Relaxed structures from a DFT study of these cases, among others:
- the reaction Al* + 3 F* + 2 Al(CH3)3(g) → Al vacancy + 3 AlF(CH3)2(g) at a top Al atom (originally bonded to 2 O and 2 F) on amorphous Al2O3 with 7.2 F per nm²
- the reaction Al* + 3 F* + 2 CH4(g) → Al vacancy + AlF(CH3)2(g) + 2 HF(g) at a top Al atom (originally bonded to 2 O and 2 F) on amorphous Al2O3 with 7.2 F per nm²
- the reaction Al* + 3 F* → Al vacancy + AlF3(g) at a top Al atom (originally bonded to 2 O and 2 F) on amorphous Al2O3 with 7.2 F per nm²
- the reaction Al(CH3)2* + F* → Al vacancy + AlF(CH3)2(g) at a top Al atom (originally bonded to 2 O and 2 F) on amorphous Al2O3 with 7.2 F per nm²
- the reaction Al(CH3)* + F* + CH4(g) → Al(CH3)2* + HF(g) at a top Al atom (originally bonded to 2 O and 2 F) on amorphous Al2O3 with 7.2 F per nm²
- gaseous AlF(CH3)2
- a top Al atom (originally bonded to 2 O and 2 F) carrying 2 CH3 (the surface has 2 F fewer) on amorphous Al2O3 with 7.2 F per nm²
- a top Al atom (originally bonded to 2 O and 2 F) carrying 1 CH3 (the surface has 1 F fewer) on amorphous Al2O3 with 7.2 F per nm²

They can include metastable forms and reference structures, such as a clean host or a free molecule. Learned potentials proposed many of the starting structures, and made any amorphous part.

A slab (Al36C2F6H12O53), relaxed in r2SCAN+rVV10 with the first 52 atoms held:
109
Lattice="10.3634 0 0 -0.0736 10.699 0 0 0 30" pbc="T T F"
H 0.559 4.656 6
H 9.607 0.713 6.199
H 5.632 10.403 6.731
O 0.467 5.129 6.829
O 9.748 10.666 6.761
H 9.216 6.821 7.071
O 5.081 10.394 7.52
H 5.85 3.325 7.611
H 1.074 0.032 7.696
O 8.667 6.339 7.703
O 9.895 2.857 7.856
O 7.309 9.059 7.923
O 7.394 1.112 8.008
O 5.21 2.731 8.013
O 2.407 3.369 8.13
Al 9.449 4.684 8.081
Al 1.776 5.05 8.104
O 2.843 6.349 8.106
Al 8.641 10.293 8.097
O 1.708 0.529 8.281
Al 1.059 2.227 8.485
Al 5.694 1.061 8.626
O 7.882 4.029 8.639
O 9.609 8.793 8.656
Al 8.473 2.212 8.85
Al 5.698 9.097 8.78
Al 8.071 7.672 8.858
O 3.776 9.044 9.201
Al 3.864 3.176 9.336
O 0.419 4.942 9.326
O 9.387 0.712 9.424
Al 3.141 7.388 9.432
O 4.031 1.361 9.509
O 6.329 7.542 9.528
Al 2.936 10.63 9.5
O 5.972 10.427 9.972
Al 6.879 4.149 10.114
O 0.801 2.328 10.245
O 5.134 4.168 10.174
Al 10.305 8.272 10.16
O 1.593 7.613 10.329
O 9.011 7.104 10.36
O 7.605 2.534 10.503
O 2.728 4.054 10.619
Al 0.226 0.58 10.739
O 4.096 6.629 10.674
Al 0.954 4.024 10.781
O 1.936 10.629 10.955
O 7.274 5.504 11.122
Al 5.875 6.843 11.183
O 9.971 9.604 11.252
Al 4.009 4.947 11.604
Al 5.918 10.096 11.646
Al 8.888 5.883 11.68
O 10.033 4.478 11.909
Al 1.983 7.349 12.044
Al 8.067 1.85 12.081
O 9.786 1.306 12.214
O 6.344 8.443 12.214
O 2.364 5.75 12.421
O 4.427 10.568 12.529
O 6.951 0.563 12.551
O 5.285 5.873 12.576
O 0.321 7.508 12.716
Al 2.601 10.458 12.688
Al 10.038 9.191 12.943
O 2.338 1.579 13.127
O 2.778 8.573 13.072
O 8.009 3.179 13.224
O 3.733 3.966 13.184
Al 0.631 1.335 13.541
O 8.703 5.883 13.499
O 0.879 10.291 13.605
Al 9.599 4.118 13.764
Al 5.501 0.494 13.919
O 8.766 8.615 13.927
Al 2.429 4.951 14.03
Al 7.024 8.583 13.954
O 5.454 2.24 14.118
Al 3.635 2.443 14.06
Al 5.197 5.905 14.288
Al 10.143 6.796 14.318
O 0.667 5.197 14.376
O 10.306 2.536 14.569
Al 6.912 3.093 14.642
Al 2.854 7.924 14.747
F 3.868 0.712 14.843
O 3.509 6.268 14.796
O 6.504 7.095 14.762
O 6.38 10.015 14.816
O 6.225 4.686 15.049
Al 7.713 5.755 15.081
F 2.679 3.441 15.222
F 1.144 7.704 15.18
O 8.636 4.226 15.436
O 7.682 1.836 15.692
F 9.068 6.733 15.788
F 3.628 8.914 15.793
Al 9.235 2.652 16.01
H 9.661 10.164 16.072
Al 7.22 0.153 16.338
C 8.861 10.027 16.81
H 8.792 8.948 16.97
H 4.972 1.049 17.258
F 9.936 2.443 17.475
C 5.768 0.388 17.617
H 9.224 10.459 17.748
H 5.208 10.139 17.864
H 6.137 0.818 18.554

A slab (Al36C2F6H12O53), relaxed in r2SCAN+rVV10 with the first 52 atoms held:
109
Lattice="10.3634 0 0 -0.0736 10.699 0 0 0 30" pbc="T T F"
H 0.559 4.656 6
H 9.607 0.713 6.199
H 5.632 10.403 6.731
O 0.467 5.129 6.829
O 9.748 10.666 6.761
H 9.216 6.821 7.071
O 5.081 10.394 7.52
H 5.85 3.325 7.611
H 1.074 0.032 7.696
O 8.667 6.339 7.703
O 9.895 2.857 7.856
O 7.309 9.059 7.923
O 7.394 1.112 8.008
O 5.21 2.731 8.013
O 2.407 3.369 8.13
Al 9.449 4.684 8.081
Al 1.776 5.05 8.104
O 2.843 6.349 8.106
Al 8.641 10.293 8.097
O 1.708 0.529 8.281
Al 1.059 2.227 8.485
Al 5.694 1.061 8.626
O 7.882 4.029 8.639
O 9.609 8.793 8.656
Al 8.473 2.212 8.85
Al 5.698 9.097 8.78
Al 8.071 7.672 8.858
O 3.776 9.044 9.201
Al 3.864 3.176 9.336
O 0.419 4.942 9.326
O 9.387 0.712 9.424
Al 3.141 7.388 9.432
O 4.031 1.361 9.509
O 6.329 7.542 9.528
Al 2.936 10.63 9.5
O 5.972 10.427 9.972
Al 6.879 4.149 10.114
O 0.801 2.328 10.245
O 5.134 4.168 10.174
Al 10.305 8.272 10.16
O 1.593 7.613 10.329
O 9.011 7.104 10.36
O 7.605 2.534 10.503
O 2.728 4.054 10.619
Al 0.226 0.58 10.739
O 4.096 6.629 10.674
Al 0.954 4.024 10.781
O 1.936 10.629 10.955
O 7.274 5.504 11.122
Al 5.875 6.843 11.183
O 9.971 9.604 11.252
Al 4.009 4.947 11.604
Al 5.932 10.045 11.632
Al 8.886 5.904 11.686
O 10.013 4.499 11.888
Al 1.944 7.306 12.029
Al 8.144 1.855 12.07
O 6.396 8.418 12.222
O 9.825 1.241 12.283
O 2.338 5.713 12.407
O 6.992 0.553 12.496
O 5.275 5.875 12.579
O 4.482 10.547 12.615
O 0.276 7.471 12.667
Al 2.618 10.383 12.701
Al 10.038 9.162 12.918
O 2.822 8.507 12.982
O 7.907 3.143 13.207
O 3.728 3.987 13.19
O 8.654 5.876 13.504
O 0.955 10.164 13.497
O 2.486 1.349 13.571
Al 9.596 4.186 13.74
Al 5.75 0.491 13.813
Al 0.602 1.183 13.816
Al 7.058 8.506 13.989
O 8.822 8.539 13.983
Al 3.624 2.564 14.128
Al 2.364 5.017 14.057
O 0.102 2.78 14.35
Al 5.174 5.892 14.292
Al 10.052 6.882 14.339
O 5.311 2.064 14.395
O 0.631 5.336 14.399
Al 6.953 3.06 14.736
Al 2.822 7.979 14.688
O 3.49 6.329 14.792
O 6.496 7.04 14.786
O 6.414 9.956 14.795
O 6.151 4.628 15.054
Al 7.687 5.66 15.108
F 1.117 7.802 15.149
F 2.703 3.574 15.281
F 10.145 0.705 15.358
O 8.56 4.091 15.383
F 3.546 9.198 15.528
O 7.708 1.698 15.625
Al 9.396 2.394 15.817
F 9.004 6.666 15.826
Al 7.054 0.144 16.4
H 9.107 9.36 16.634
H 4.495 0.671 16.69
C 5.391 0.637 17.32
C 8.33 9.759 17.288
F 9.972 2.559 17.352
H 5.472 1.613 17.813
H 7.868 8.915 17.813
H 8.844 10.351 18.053
H 5.082 10.613 18.108
